Relaxed point defects in ZrO2 (P42/nmc)

Each is one defect in a periodic cell, named by the atoms that it adds and removes. Nearby atoms may have rearranged, and its site needn't be the most stable one. Unless it was free, the lattice is the bulk crystal's, which may come from another functional.

One interstitial Be atom (BeO40Zr20, charge +2), loosely relaxed in r2SCAN:
61
Lattice="3.6015 7.2029 -5.2281 3.6015 7.2029 5.2281 7.2029 -3.6015 -5.2281" pbc="T T T"
O 9.871 2.684 -8.067
O 8.088 4.511 -7.625
Zr 6.265 4.46 -6.559
Zr 9.868 4.502 -6.513
O 6.304 6.204 -5.607
O 9.924 2.684 -5.452
O 9.809 6.371 -5.452
O 6.277 2.678 -5.45
O 13.654 10.007 -5.433
O 8.085 0.904 -5.006
O 8.117 4.448 -5.007
O 4.465 4.455 -4.98
O 11.755 8.16 -5.026
O 4.907 8.092 -4.779
O 7.694 8.086 -4.772
Zr 8.094 2.676 -3.989
Zr 8.007 -0.855 -3.922
Zr 4.551 2.632 -3.909
Zr 4.428 6.207 -3.914
Zr 8.166 6.214 -3.941
Zr 11.744 6.346 -3.933
Be 6.298 8.092 -3.922
Zr 11.694 9.887 -3.857
Zr 8.163 9.973 -3.918
O 6.285 6.7 -3.066
O 6.301 9.488 -3.07
O 6.246 -0.861 -2.87
O 2.724 2.7 -2.943
O 9.928 6.244 -2.869
O 6.371 2.634 -2.818
O 9.819 2.746 -2.817
O 9.922 9.911 -2.839
O 8.214 0.737 -2.409
O 4.576 4.574 -2.399
O 7.972 4.645 -2.411
O 11.698 8.073 -2.395
O 8.009 11.614 -2.398
O 4.526 0.926 -2.289
O 4.408 8.134 -2.24
O 8.177 8.075 -2.231
Zr 6.397 0.845 -1.413
Zr 2.695 0.882 -1.37
Zr 9.786 4.527 -1.423
Zr 2.716 4.505 -1.338
Zr 9.917 8.059 -1.282
Zr 6.25 4.384 -1.204
Zr 6.294 8.088 -1.248
Zr 6.335 11.794 -1.199
O 2.728 2.768 -0.382
O 6.318 6.258 -0.325
O 6.287 9.921 -0.325
O 6.15 2.57 -0.207
O 9.984 6.198 -0.223
O 8.04 4.409 0.196
O 4.542 4.527 0.25
O 8.106 8.05 0.328
O 4.489 8.126 0.321
Zr 8.032 6.219 1.291
Zr 4.431 6.343 1.315
O 6.255 6.291 2.29
O 4.462 8.073 2.936

One interstitial Be atom (BeO96Zr48), relaxed in r2SCAN:
145
Lattice="0 -7.2029 10.4561 7.2029 -10.8044 0 7.2029 10.8044 0" pbc="T T T"
O 4.571 -6.382 0.234
O 8.075 -6.179 0.236
O 4.522 -2.825 0.238
O 8.031 -2.616 0.248
O 8.094 0.906 0.217
O 11.72 0.899 0.217
O 11.792 -2.661 0.271
O 8.026 4.465 0.258
O 4.516 4.554 0.252
O 8.12 8.061 0.256
O 1.328 0.866 0.454
O 4.088 0.941 0.461
Zr 8.068 -7.949 1.236
Zr 4.54 -1.055 1.234
Zr 4.518 -4.616 1.286
Zr 11.699 -4.454 1.303
Zr 8.086 -4.384 1.291
Zr 8.081 -0.852 1.327
Zr 11.653 -0.889 1.307
Be 2.707 0.904 1.327
Zr 8.153 2.696 1.303
Zr 11.728 2.657 1.321
Zr 8.108 6.264 1.295
Zr 0.796 -0.974 1.367
Zr 4.603 2.787 1.359
O 2.747 -0.487 2.184
O 2.658 2.296 2.184
O 2.717 -4.482 2.347
O 9.881 -0.91 2.349
O 9.926 2.72 2.338
O 6.304 6.3 2.348
O 6.297 -8.13 2.351
O 6.302 -4.505 2.352
O 9.888 -4.516 2.355
O 13.416 -0.976 2.365
O 6.307 -0.863 2.354
O 6.387 2.788 2.357
O 8.159 -6.413 2.853
O 4.517 -6.303 2.871
O 8.087 -2.695 2.87
O 11.672 -2.738 2.88
O 0.937 -2.615 2.874
O 4.448 -2.588 2.859
O 8.122 0.923 2.853
O 11.682 0.89 2.851
O 4.46 4.413 2.874
O 8.134 4.542 2.887
O 8.018 -10.088 3.005
O 4.586 1.092 3.016
Zr 6.279 -9.898 3.931
Zr 2.724 -6.318 3.907
Zr 6.34 -6.305 3.919
Zr 6.265 -2.68 3.918
Zr 9.884 -2.666 3.907
Zr 13.484 -2.675 3.925
Zr 6.325 0.908 3.936
Zr 9.903 0.906 3.938
Zr 6.321 4.501 3.928
Zr 9.904 -6.201 3.966
Zr 2.7 -2.789 3.964
Zr 2.701 0.895 4.001
O 9.892 -8.042 4.916
O 6.311 -4.494 4.945
O 13.484 -4.491 4.95
O 2.705 -0.962 4.921
O 9.899 2.707 4.939
O 6.319 -11.696 4.994
O 6.352 -8.109 4.97
O 2.712 -4.542 4.971
O 9.892 -4.446 4.985
O 6.26 -0.884 4.979
O 9.897 -0.887 4.961
O 6.276 2.709 4.987
O 4.489 -9.895 5.482
O 8.176 -9.899 5.547
O 4.541 -6.325 5.492
O 8.107 -6.258 5.473
O 11.688 -6.269 5.483
O 0.9 -2.728 5.484
O 4.509 -2.735 5.485
O 8.076 -2.658 5.478
O 11.719 -2.674 5.478
O 8.104 0.914 5.494
O 8.061 4.506 5.503
O 4.429 0.89 5.559
Zr 8.106 -11.713 6.526
Zr 4.505 -8.118 6.539
Zr 8.106 -8.081 6.502
Zr 11.692 -8.093 6.505
Zr 0.893 -4.5 6.545
Zr 4.521 -4.537 6.539
Zr 11.717 -4.465 6.514
Zr 8.108 -4.444 6.515
Zr 4.514 -0.928 6.531
Zr 8.096 -0.877 6.54
Zr 11.719 -0.892 6.544
Zr 8.085 2.715 6.546
O 2.701 -8.015 7.511
O 2.706 -4.567 7.524
O 6.312 -11.7 7.586
O 9.913 -11.682 7.561
O 6.319 -8.091 7.576
O 9.9 -8.107 7.559
O 6.326 -4.499 7.58
O 9.91 -4.471 7.565
O 13.492 -4.5 7.582
O 6.305 -0.895 7.594
O 9.895 -0.918 7.567
O 6.274 2.716 7.588
O 8.123 -13.506 8.075
O 4.488 -9.903 8.074
O 8.097 -9.91 8.12
O 4.547 -6.278 8.15
O 8.134 -6.292 8.06
O 11.673 -6.293 8.067
O 4.499 -2.709 8.091
O 8.089 -2.708 8.108
O 11.715 -2.681 8.094
O 4.521 0.914 8.14
O 8.11 0.929 8.094
O 0.859 -6.31 8.155
Zr 6.337 -13.498 9.141
Zr 6.282 -9.897 9.139
Zr 9.906 -9.873 9.1
Zr 2.702 -6.299 9.09
Zr 6.378 -6.298 9.072
Zr 9.901 -6.305 9.138
Zr 13.429 -6.307 9.075
Zr 9.905 -2.735 9.1
Zr 2.708 -2.634 9.145
Zr 2.699 -9.97 9.154
Zr 6.278 -2.705 9.163
Zr 6.323 0.917 9.164
O 2.847 -8.199 10.065
O 2.586 -4.394 10.079
O 6.456 -15.373 10.192
O 6.304 -11.701 10.175
O 9.912 -11.625 10.203
O 9.925 -8.094 10.187
O 6.146 -8.028 10.193
O 13.653 -8.028 10.218
O 6.16 -4.57 10.207
O 9.888 -4.51 10.181
O 9.898 -0.981 10.198
O 6.314 -0.894 10.176

One interstitial Be atom (BeO96Zr48, charge +1, atomic moments summing to 0.8 μB), loosely relaxed in r2SCAN:
145
Lattice="0 -7.2029 10.4561 7.2029 -10.8044 0 7.2029 10.8044 0" pbc="T T T"
O 8.059 -6.197 0.24
O 4.536 -2.799 0.245
O 8.088 0.901 0.228
O 11.716 0.904 0.227
O 4.581 -6.366 0.251
O 11.786 -2.655 0.275
O 8.016 -2.634 0.265
O 8.026 4.46 0.263
O 4.514 4.562 0.254
O 8.099 8.05 0.258
O 1.327 0.873 0.454
O 4.072 0.926 0.453
Zr 8.058 -7.972 1.255
Zr 4.515 -4.585 1.291
Zr 8.091 -4.414 1.295
Zr 11.699 -4.446 1.306
Zr 4.551 -1.026 1.257
Zr 8.095 -0.867 1.329
Zr 11.665 -0.879 1.312
Be 2.699 0.898 1.331
Zr 8.138 2.686 1.31
Zr 11.712 2.673 1.325
Zr 4.584 2.788 1.349
Zr 8.106 6.252 1.301
Zr 0.807 -0.984 1.351
O 2.734 -0.493 2.193
O 2.665 2.282 2.198
O 2.717 -4.472 2.348
O 6.301 -4.501 2.349
O 9.916 2.724 2.345
O 6.303 6.302 2.35
O 6.277 -8.109 2.36
O 9.886 -4.529 2.357
O 13.42 -0.985 2.365
O 6.327 -0.891 2.365
O 9.89 -0.922 2.354
O 6.383 2.788 2.363
O 8.146 -6.41 2.866
O 4.508 -6.289 2.879
O 11.673 -2.757 2.891
O 8.095 -2.712 2.881
O 0.944 -2.608 2.88
O 4.457 -2.591 2.866
O 8.123 0.913 2.856
O 11.682 0.889 2.854
O 4.456 4.41 2.881
O 8.132 4.557 2.893
O 8.009 -10.044 2.998
O 4.593 1.028 2.999
Zr 6.279 -9.903 3.935
Zr 2.715 -6.319 3.917
Zr 6.324 -6.315 3.926
Zr 6.279 -2.682 3.925
Zr 9.889 -2.668 3.916
Zr 13.493 -2.685 3.925
Zr 6.323 0.901 3.937
Zr 9.903 0.907 3.943
Zr 6.311 4.495 3.927
Zr 9.899 -6.207 3.969
Zr 2.705 -2.79 3.968
Zr 2.7 0.892 4.002
O 9.895 -8.046 4.921
O 6.315 -4.497 4.944
O 2.706 -0.966 4.926
O 9.902 2.706 4.945
O 6.318 -11.701 4.991
O 6.345 -8.113 4.975
O 2.713 -4.54 4.977
O 9.891 -4.452 4.987
O 13.486 -4.496 4.955
O 6.272 -0.888 4.986
O 9.901 -0.889 4.964
O 6.272 2.702 4.986
O 4.486 -9.896 5.49
O 4.544 -6.319 5.5
O 8.099 -6.267 5.483
O 11.691 -6.269 5.486
O 0.896 -2.734 5.488
O 4.518 -2.734 5.49
O 8.076 -2.67 5.487
O 11.717 -2.675 5.485
O 8.114 0.908 5.495
O 8.066 4.496 5.504
O 8.177 -9.908 5.55
O 4.426 0.891 5.554
Zr 8.101 -11.727 6.529
Zr 8.112 -8.094 6.509
Zr 11.695 -8.094 6.507
Zr 4.516 -4.527 6.546
Zr 8.1 -4.459 6.522
Zr 11.71 -4.464 6.519
Zr 4.505 -0.923 6.537
Zr 8.088 -0.884 6.549
Zr 11.713 -0.888 6.546
Zr 8.085 2.704 6.549
Zr 4.507 -8.109 6.55
Zr 0.889 -4.514 6.55
O 2.696 -8.03 7.525
O 2.704 -4.574 7.533
O 6.307 -11.703 7.59
O 9.904 -11.682 7.565
O 6.322 -8.099 7.578
O 9.904 -8.108 7.565
O 6.321 -4.506 7.58
O 9.904 -4.477 7.571
O 13.486 -4.498 7.579
O 6.298 -0.901 7.599
O 9.896 -0.927 7.569
O 6.274 2.71 7.586
O 8.116 -13.512 8.083
O 4.489 -9.9 8.083
O 8.094 -9.899 8.132
O 8.135 -6.296 8.07
O 11.672 -6.295 8.071
O 4.491 -2.714 8.093
O 8.087 -2.708 8.114
O 11.711 -2.694 8.105
O 4.515 0.905 8.141
O 8.106 0.914 8.095
O 0.854 -6.306 8.156
O 4.544 -6.298 8.153
Zr 6.331 -13.503 9.147
Zr 6.281 -9.899 9.146
Zr 9.904 -9.875 9.106
Zr 2.699 -6.3 9.098
Zr 6.376 -6.299 9.077
Zr 9.903 -6.301 9.147
Zr 13.429 -6.307 9.08
Zr 9.901 -2.729 9.106
Zr 2.695 -9.962 9.152
Zr 6.271 -2.705 9.169
Zr 2.704 -2.64 9.152
Zr 6.319 0.91 9.168
O 2.792 -8.21 10.088
O 2.612 -4.392 10.095
O 6.448 -15.375 10.193
O 6.298 -11.702 10.17
O 9.904 -11.63 10.21
O 9.915 -8.095 10.192
O 6.154 -8.03 10.196
O 13.645 -8.028 10.215
O 6.159 -4.574 10.207
O 9.89 -4.506 10.188
O 9.902 -0.973 10.204
O 6.304 -0.898 10.182
